Relaxed structures from a DFT study of a free-standing (110) film of 8 cation layers cut from monoclinic (P21/c) ZrO2; with 3 × (O replaced by NH) on each face per 39 Å² cell

They can include metastable forms, forms that only their symmetry keeps from distorting, and reference structures, such as a clean host or a free molecule. Many lattices were held, and may come from another functional. Learned potentials proposed many of the starting structures, and made any amorphous part.

A film (6 H, 6 N, 26 O and 16 Zr atoms), relaxed in r2SCAN+rVV10:
54
Lattice="5.2913 0 0 -0.8144 7.2829 0 0 0 28.9" pbc="T T F"
H 2.59 2.125 7.005
H 1.276 6.966 7.108
H 2.136 5.595 7.205
N 2.014 6.508 7.633
N 3.306 2.211 7.72
O 0.59 2.014 8.038
Zr 4.701 3.749 8.325
O 4.622 5.791 8.291
Zr 4.541 0.433 8.396
O 1.237 4.144 9.247
Zr 2.032 2.19 9.601
Zr 1.144 6.111 9.857
N 3.344 0.464 10.035
O 3.848 3.411 10.019
O 0.701 0.495 10.054
O -0.254 5.528 11.517
O 2.382 5.585 11.514
O 1.942 2.736 11.635
Zr 4.602 0.037 11.746
Zr 3.732 3.887 12.036
O 4.573 2.027 12.325
O 1.148 0.321 12.914
Zr 1.146 5.767 13.299
Zr 1.096 2.299 13.448
O 2.975 6.886 13.606
O -0.147 4.097 13.704
O 2.498 4.026 13.784
O 2.394 1.832 15.115
O 5.039 1.762 15.195
O 1.103 6.255 15.293
Zr 3.797 3.559 15.451
Zr 3.747 0.09 15.599
O 3.745 5.538 15.985
O 0.318 3.831 16.574
Zr 1.161 1.971 16.862
Zr 0.291 5.821 17.153
O 2.949 3.123 17.263
O 2.511 0.274 17.383
O 5.147 0.33 17.382
O 4.191 5.363 18.845
O 1.044 2.447 18.88
N 1.548 5.395 18.864
Zr 2.934 7.031 19.041
Zr 2.86 3.669 19.297
O 3.656 1.716 19.649
Zr 0.351 5.425 20.502
O 0.266 0.067 20.607
Zr 0.19 2.11 20.573
O 4.301 3.845 20.861
N 1.586 3.648 21.178
N 2.058 6.64 21.266
H 2.745 0.272 21.689
H 2.799 6.19 21.794
H 2.298 3.737 21.895

A film (6 H, 6 N, 26 O and 16 Zr atoms), relaxed in r2SCAN+rVV10:
54
Lattice="5.2913 0 0 -0.8144 7.2829 0 0 0 28.9" pbc="T T F"
H 2.573 2.116 7.005
H 1.257 6.955 7.108
H 2.119 5.585 7.205
N 1.996 6.498 7.633
N 3.289 2.202 7.719
O 0.573 2.004 8.037
Zr 4.684 3.739 8.324
O 4.603 5.781 8.289
Zr 4.524 0.423 8.394
O 1.221 4.135 9.247
Zr 2.015 2.181 9.601
Zr 1.129 6.101 9.859
N 3.329 0.455 10.034
O 3.832 3.402 10.019
O 0.686 0.485 10.052
O -0.271 5.521 11.516
O 2.367 5.577 11.517
O 1.927 2.73 11.635
Zr 4.588 0.029 11.743
Zr 3.717 3.879 12.036
O 4.561 2.02 12.325
O 1.136 0.315 12.911
Zr 1.13 5.761 13.305
Zr 1.08 2.289 13.451
O 2.965 6.882 13.606
O -0.159 4.091 13.703
O 2.485 4.013 13.789
O 2.382 1.82 15.131
O 5.028 1.769 15.191
O 1.091 6.255 15.29
Zr 3.79 3.549 15.448
Zr 3.727 0.088 15.593
O 3.756 5.542 15.965
O 0.318 3.828 16.593
Zr 1.165 1.983 16.879
Zr 0.24 5.809 17.169
O 2.952 3.129 17.26
O 2.494 0.217 17.419
O 5.137 0.358 17.357
O 1.581 5.359 18.844
O 1.126 2.429 18.912
N 4.234 5.376 18.894
Zr 2.988 7.026 19.023
Zr 2.962 3.652 19.33
O 3.801 1.745 19.602
Zr 0.3 5.415 20.512
Zr 0.272 2.106 20.618
O 0.351 0.08 20.774
O 4.353 3.814 20.993
N 1.658 3.68 21.134
N 2.116 6.608 21.158
H 2.791 0.213 21.629
H 2.837 6.127 21.687
H 2.315 3.822 21.895

A film (6 H, 6 N, 26 O and 16 Zr atoms), relaxed in r2SCAN+rVV10:
54
Lattice="5.2913 0 0 -0.8144 7.2829 0 0 0 28.8" pbc="T T F"
H 2.578 2.118 7.019
H 1.263 6.954 7.122
H 2.127 5.585 7.221
N 2.003 6.498 7.647
N 3.294 2.204 7.733
O 0.579 2.007 8.05
Zr 4.69 3.741 8.338
O 4.61 5.783 8.304
Zr 4.529 0.426 8.409
O 1.226 4.136 9.261
Zr 2.021 2.183 9.614
Zr 1.134 6.103 9.873
N 3.334 0.457 10.048
O 3.838 3.403 10.032
O 0.691 0.488 10.066
O -0.265 5.523 11.53
O 2.373 5.579 11.529
O 1.933 2.731 11.648
Zr 4.593 0.031 11.758
Zr 3.723 3.881 12.047
O 4.566 2.021 12.34
O 1.142 0.316 12.922
Zr 1.137 5.763 13.317
Zr 1.089 2.29 13.463
O 2.971 6.879 13.62
O -0.152 4.091 13.714
O 2.492 4.017 13.799
O 2.395 1.823 15.136
O 5.035 1.763 15.204
O 1.092 6.258 15.304
Zr 3.8 3.55 15.454
Zr 3.733 0.085 15.608
O 3.757 5.537 15.984
O 0.325 3.829 16.594
Zr 1.167 1.972 16.886
Zr 0.252 5.806 17.181
O 2.957 3.137 17.27
O 2.508 0.226 17.425
O 5.143 0.341 17.373
O 1.586 5.385 18.846
O 1.108 2.401 18.888
N 4.239 5.352 18.934
Zr 2.997 7.03 19.042
Zr 2.922 3.669 19.306
O 3.789 1.768 19.623
Zr 0.246 2.146 20.625
Zr 0.276 5.44 20.561
O 0.348 0.109 20.764
O 1.612 3.721 20.955
N 2.126 6.593 21.167
N 4.345 3.838 21.279
H 2.842 0.18 21.68
H 2.808 6.044 21.686
H 3.46 3.786 21.781

A film (6 H, 6 N, 26 O and 16 Zr atoms), relaxed in r2SCAN+rVV10:
54
Lattice="5.2913 0 0 -0.8144 7.2829 0 0 0 28.9" pbc="T T F"
H 2.563 2.019 7.007
H 1.227 7 7.214
H 2.084 5.628 7.272
N 1.947 6.517 7.743
N 3.221 2.16 7.767
O 0.526 2.025 7.907
O 4.526 5.759 8.128
Zr 4.608 3.733 8.282
Zr 4.579 0.425 8.389
O 1.08 4.096 9.296
Zr 1.917 2.188 9.572
Zr 1.076 6.097 9.88
N 0.645 0.465 10.006
O 3.757 3.408 9.99
O 3.298 0.481 10.057
O -0.259 5.483 11.542
O 2.386 5.623 11.483
O 1.927 2.713 11.64
Zr 4.64 0.031 11.729
Zr 3.714 3.857 12.021
O 4.562 2.012 12.309
O 1.126 0.299 12.931
Zr 1.152 5.752 13.311
Zr 1.088 2.288 13.455
O 2.979 6.868 13.61
O -0.145 4.071 13.708
O 2.499 4.012 13.775
O 2.395 1.818 15.124
O 5.039 1.758 15.192
O 1.102 6.244 15.289
Zr 3.806 3.541 15.445
Zr 3.743 0.077 15.588
O 3.768 5.53 15.969
O 0.332 3.817 16.591
Zr 1.18 1.972 16.879
Zr 0.255 5.798 17.171
O 2.968 3.116 17.259
O 2.509 0.206 17.416
O 5.154 0.346 17.357
O 1.597 5.348 18.842
O 1.139 2.42 18.911
N 4.25 5.365 18.894
Zr 3.004 7.015 19.019
Zr 2.978 3.641 19.328
O 3.816 1.733 19.603
Zr 0.316 5.405 20.511
Zr 0.288 2.096 20.618
O 0.37 0.07 20.774
O 4.37 3.804 20.992
N 1.675 3.668 21.133
N 2.135 6.595 21.155
H 2.812 0.2 21.627
H 2.855 6.113 21.683
H 2.332 3.81 21.893

A film (6 H, 6 N, 26 O and 16 Zr atoms), relaxed in r2SCAN+rVV10:
54
Lattice="5.2913 0 0 -0.8144 7.2829 0 0 0 28.8" pbc="T T F"
H 2.558 2.03 7.018
H 1.22 7.011 7.228
H 2.076 5.64 7.284
N 3.216 2.17 7.779
N 1.94 6.528 7.756
O 0.521 2.034 7.919
O 4.519 5.768 8.141
Zr 4.603 3.742 8.294
Zr 4.573 0.434 8.401
O 1.076 4.106 9.307
Zr 1.912 2.197 9.583
Zr 1.071 6.106 9.893
N 0.639 0.474 10.018
O 3.753 3.416 10.001
O 3.292 0.49 10.07
O 2.382 5.632 11.493
O -0.263 5.491 11.554
Zr 4.636 0.04 11.742
O 1.922 2.722 11.652
Zr 3.711 3.865 12.031
O 4.558 2.02 12.323
O 1.125 0.307 12.941
Zr 1.149 5.76 13.323
Zr 1.088 2.296 13.466
O 2.976 6.87 13.623
O -0.148 4.078 13.718
O 2.497 4.021 13.785
O 2.399 1.826 15.13
O 5.038 1.758 15.205
O 1.093 6.253 15.302
Zr 3.807 3.548 15.451
Zr 3.741 0.08 15.603
O 3.759 5.531 15.988
O 0.333 3.824 16.592
Zr 1.174 1.966 16.886
Zr 0.258 5.8 17.183
O 2.966 3.128 17.27
O 2.514 0.22 17.423
O 5.151 0.335 17.373
O 1.595 5.378 18.845
O 1.114 2.396 18.886
N 4.248 5.346 18.935
Zr 3.004 7.024 19.039
Zr 2.931 3.661 19.305
O 3.797 1.76 19.625
Zr 0.255 2.138 20.626
Zr 0.286 5.433 20.561
O 0.361 0.102 20.767
O 1.623 3.713 20.955
N 2.139 6.583 21.165
N 4.356 3.83 21.28
H 2.856 0.169 21.68
H 2.821 6.033 21.683
H 3.471 3.779 21.782

A film (6 H, 6 N, 26 O and 16 Zr atoms), relaxed in r2SCAN+rVV10:
54
Lattice="5.2913 0 0 -0.8144 7.2829 0 0 0 28.6" pbc="T T F"
H 1.422 2.065 6.981
H 2.036 5.674 7.083
H 1.258 7.094 7.081
N 0.537 2.014 7.482
N 1.939 6.544 7.598
O 3.27 2.131 7.808
O 4.531 5.742 7.995
Zr 4.637 3.707 8.136
Zr 4.607 0.411 8.202
O 1.094 4.085 9.138
Zr 1.961 2.183 9.457
Zr 1.074 6.104 9.723
N 0.644 0.498 9.827
O 3.297 0.467 9.918
O 3.777 3.449 9.875
O 2.378 5.624 11.338
O -0.259 5.508 11.391
O 1.925 2.716 11.492
Zr 4.633 0.044 11.58
Zr 3.717 3.877 11.875
O 4.557 2.019 12.171
O 1.132 0.313 12.773
Zr 1.15 5.763 13.16
Zr 1.086 2.295 13.311
O 2.983 6.868 13.46
O 2.491 4.02 13.63
O -0.148 4.084 13.557
O 2.4 1.823 14.971
O 5.039 1.758 15.043
O 1.094 6.257 15.141
Zr 3.805 3.548 15.29
Zr 3.741 0.079 15.441
O 3.759 5.53 15.827
O 0.333 3.824 16.43
Zr 1.174 1.965 16.725
Zr 0.259 5.799 17.021
O 2.966 3.127 17.108
O 5.151 0.334 17.21
O 2.514 0.219 17.263
O 1.114 2.395 18.725
O 1.594 5.376 18.683
N 4.248 5.344 18.773
Zr 3.004 7.022 18.878
Zr 2.931 3.66 19.143
O 3.797 1.759 19.462
Zr 0.285 5.432 20.399
Zr 0.254 2.137 20.465
O 0.36 0.101 20.604
O 1.622 3.712 20.793
N 2.137 6.583 21.004
N 4.355 3.829 21.119
H 2.854 0.169 21.517
H 2.819 6.033 21.521
H 3.469 3.778 21.619
